Relaxed structures: P63/mmc Cr2AlC(0001) on P41212 TeO2(110)

14 cells of Cr2AlC(0001) on 2 of TeO2(110), with [5-4-10] along [001]; the film is strained by +4.4% and +1.7% in the plane and −2.5% along its normal. The learned potential PET-MAD placed the film on the substrate, for up to three pairs of terminations. DFT then relaxed up to 6 Å on each side of the interface, with the rest of the substrate held and the rest of the film rigid, and the same atoms of each slab alone.

The interface (Al28C28Cr56O96Te48), relaxed in r2SCAN+rVV10:
256
Lattice="0 7.6001 0 -13.5083 0 0 0 0 46.08" pbc="T T F"
O -8.707 0.999 6.524
O -1.953 0.999 6.524
Te -13.436 0.448 6.987
Te -6.682 0.448 6.987
Te -10.224 1.982 6.992
Te -3.47 1.982 6.992
O -11.292 0.449 7.256
O -4.538 0.449 7.256
O -13.38 1.951 8.1
O -6.626 1.951 8.1
O -7.098 6.646 8.125
O -0.343 6.646 8.125
O -9.777 2.397 8.803
O -3.023 2.397 8.803
O -10.597 5.323 8.866
O -3.843 5.323 8.866
O -8.072 4.394 9.611
O -1.318 4.394 9.611
O -12.178 3.455 9.953
O -5.424 3.455 9.953
Te -10.144 4.003 10.029
Te -3.39 4.003 10.029
Te -6.894 5.776 10.122
Te -0.14 5.776 10.122
Te -13.394 2.041 10.227
Te -6.64 2.041 10.227
Te -10.146 7.571 10.318
Te -3.392 7.571 10.318
O -12.237 0.549 10.396
O -5.483 0.549 10.396
O -8.149 7.1 10.678
O -1.395 7.1 10.678
O -9.803 1.386 11.542
O -3.049 1.386 11.542
O -10.64 6.176 11.527
O -3.886 6.176 11.527
O -7.152 5.154 12.161
O -0.398 5.154 12.161
O -13.082 2.323 12.302
O -6.328 2.323 12.302
O -8.795 3.311 13.168
O -2.041 3.311 13.168
O -11.467 4.289 13.168
O -4.713 4.289 13.168
Te -6.754 3.8 13.421
Te 0 3.8 13.421
Te -9.977 1.9 13.575
Te -3.223 1.9 13.575
Te -10.286 5.7 13.575
Te -3.531 5.7 13.575
Te -6.754 0 13.729
Te 0 0 13.729
O -8.795 0.489 13.982
O -2.041 0.489 13.982
O -11.467 7.111 13.982
O -4.713 7.111 13.982
O -13.101 1.411 14.911
O -6.347 1.411 14.911
O -7.161 6.189 14.911
O -0.407 6.189 14.911
O -9.724 2.389 15.616
O -2.97 2.389 15.616
O -10.539 5.211 15.616
O -3.784 5.211 15.616
O -12.172 3.311 16.545
O -5.418 3.311 16.545
O -8.09 4.289 16.545
O -1.336 4.289 16.545
Te -10.131 3.8 16.798
Te -3.377 3.8 16.798
Te -13.354 1.9 16.952
Te -6.6 1.9 16.952
Te -6.909 5.7 16.952
Te -0.154 5.7 16.952
Te -10.131 0 17.107
Te -3.377 0 17.107
O -12.172 0.489 17.359
O -5.418 0.489 17.359
O -8.09 7.111 17.359
O -1.336 7.111 17.359
O -9.724 1.411 18.288
O -2.97 1.411 18.288
O -10.539 6.189 18.288
O -3.784 6.189 18.288
O -13.101 2.389 18.993
O -6.347 2.389 18.993
O -7.161 5.211 18.993
O -0.407 5.211 18.993
O -8.795 3.311 19.922
O -2.041 3.311 19.922
O -11.467 4.289 19.922
O -4.713 4.289 19.922
Te -6.754 3.8 20.175
Te 0 3.8 20.175
Te -9.977 1.9 20.329
Te -3.223 1.9 20.329
Te -10.286 5.7 20.329
Te -3.531 5.7 20.329
Te -6.754 0 20.483
Te 0 0 20.483
O -8.795 0.489 20.736
O -2.041 0.489 20.736
O -11.467 7.111 20.736
O -4.713 7.111 20.736
O -13.076 1.416 21.649
O -7.126 6.154 21.604
O -0.376 6.171 21.671
O -6.367 1.401 21.779
O -3.05 2.412 22.338
O -10.548 5.191 22.325
O -9.643 2.453 22.389
O -3.821 5.199 22.359
O -1.356 4.263 23.198
O -12.174 3.299 23.348
O -5.442 3.29 23.49
O -8.09 4.418 23.502
Te -3.369 3.806 23.574
Te -10.129 3.862 23.598
Te -6.646 1.846 23.673
Te -13.374 1.874 23.69
Te -0.202 5.689 23.692
Te -6.878 5.838 23.794
O -8.026 7.328 23.867
Te -10.21 7.552 23.894
Te -3.336 0.222 23.99
O -1.322 7.163 24.036
O -12.217 0.44 24.119
O -5.439 0.587 24.321
O -10.505 5.951 24.803
O -2.826 1.749 24.908
O -9.872 0.882 25.533
O -3.554 6.691 25.506
O -0.701 5.07 25.703
O -13.21 2.329 25.758
O -7.153 5.744 25.825
Te -0.572 3.582 26.827
Te -6.474 4.239 26.837
Te -10.017 7.065 27.128
Te -2.408 7.336 27.163
O -6.397 1.367 27.468
O -4.871 5.12 27.634
O -12.457 4.155 27.725
O -3.355 2.71 28.044
O -9.238 3.683 28.056
Cr -6.571 1.571 29.047
Cr -3.512 1.121 29.119
Cr -1.845 3.186 29.116
Cr -4.454 3.793 29.147
Cr -7.674 4.235 29.135
Cr -5.459 6.244 29.145
Cr -0.754 0.493 29.171
Cr -9.424 2.253 29.23
Cr -10.286 4.801 29.207
Cr -8.541 7.094 29.217
Cr -11.318 7.56 29.208
Cr -12.339 2.815 29.262
Cr -13.179 5.293 29.257
Cr -2.656 5.989 29.251
C -6.796 7.505 30.027
C -12.638 1.096 30.099
C -4.939 2.138 30.113
C -9.769 0.507 30.242
C -2.004 1.567 30.21
C -5.927 4.804 30.172
C -8.788 5.436 30.224
C -11.648 5.964 30.213
C -1.007 6.451 30.154
C -3.948 6.99 30.181
C -7.821 2.671 30.256
C -10.71 3.232 30.3
C -0.096 3.758 30.28
C -2.959 4.321 30.265
Cr -5.234 0.495 31.081
Cr -8.107 1.036 31.208
Cr -11.052 1.586 31.213
Cr -0.445 2.109 31.215
Cr -6.181 3.202 31.159
Cr -1.377 4.836 31.227
Cr -4.287 5.37 31.248
Cr -7.181 5.928 31.163
Cr -12.954 7.049 31.203
Cr -2.345 7.564 31.24
Cr -3.314 2.662 31.276
Cr -9.093 3.762 31.329
Cr -11.957 4.336 31.285
Cr -10.078 6.479 31.276
Al -0.731 0.497 33.298
Al -3.656 1.011 33.282
Al -6.496 1.576 33.279
Al -9.415 2.087 33.298
Al -12.319 2.66 33.306
Al -1.697 3.198 33.294
Al -4.614 3.747 33.294
Al -7.44 4.297 33.291
Al -10.388 4.846 33.329
Al -13.284 5.401 33.303
Al -2.658 5.915 33.303
Al -5.569 6.496 33.275
Al -8.423 6.987 33.3
Al -11.364 7.558 33.304
Cr -5.228 0.507 35.345
Cr -8.122 1.05 35.345
Cr -11.017 1.593 35.345
Cr -0.403 2.135 35.345
Cr -3.298 2.678 35.345
Cr -6.193 3.221 35.345
Cr -9.087 3.764 35.345
Cr -11.982 4.307 35.345
Cr -1.368 4.85 35.345
Cr -4.263 5.393 35.345
Cr -7.158 5.936 35.345
Cr -10.052 6.478 35.345
Cr -12.947 7.021 35.345
Cr -2.333 7.564 35.345
C -9.729 0.51 36.395
C -12.624 1.053 36.395
C -2.01 1.596 36.395
C -4.905 2.139 36.395
C -7.799 2.682 36.395
C -10.694 3.225 36.395
C -0.08 3.768 36.395
C -2.975 4.31 36.395
C -5.87 4.853 36.395
C -8.764 5.396 36.395
C -11.659 5.939 36.395
C -1.045 6.482 36.395
C -3.94 7.025 36.395
C -6.835 7.568 36.395
Cr -0.721 0.514 37.415
Cr -3.615 1.057 37.415
Cr -6.51 1.6 37.415
Cr -9.405 2.143 37.415
Cr -12.299 2.686 37.415
Cr -1.685 3.228 37.415
Cr -4.58 3.771 37.415
Cr -7.475 4.314 37.415
Cr -10.369 4.857 37.415
Cr -13.264 5.4 37.415
Cr -2.65 5.943 37.415
Cr -5.545 6.486 37.415
Cr -8.44 7.029 37.415
Cr -11.334 7.571 37.415
Al -5.223 0.512 39.541
Al -8.118 1.055 39.541
Al -11.013 1.598 39.541
Al -0.399 2.141 39.541
Al -3.294 2.683 39.541
Al -6.188 3.226 39.541
Al -9.083 3.769 39.541
Al -11.978 4.312 39.541
Al -1.364 4.855 39.541
Al -4.259 5.398 39.541
Al -7.153 5.941 39.541
Al -10.048 6.484 39.541
Al -12.943 7.026 39.541
Al -2.329 7.569 39.541
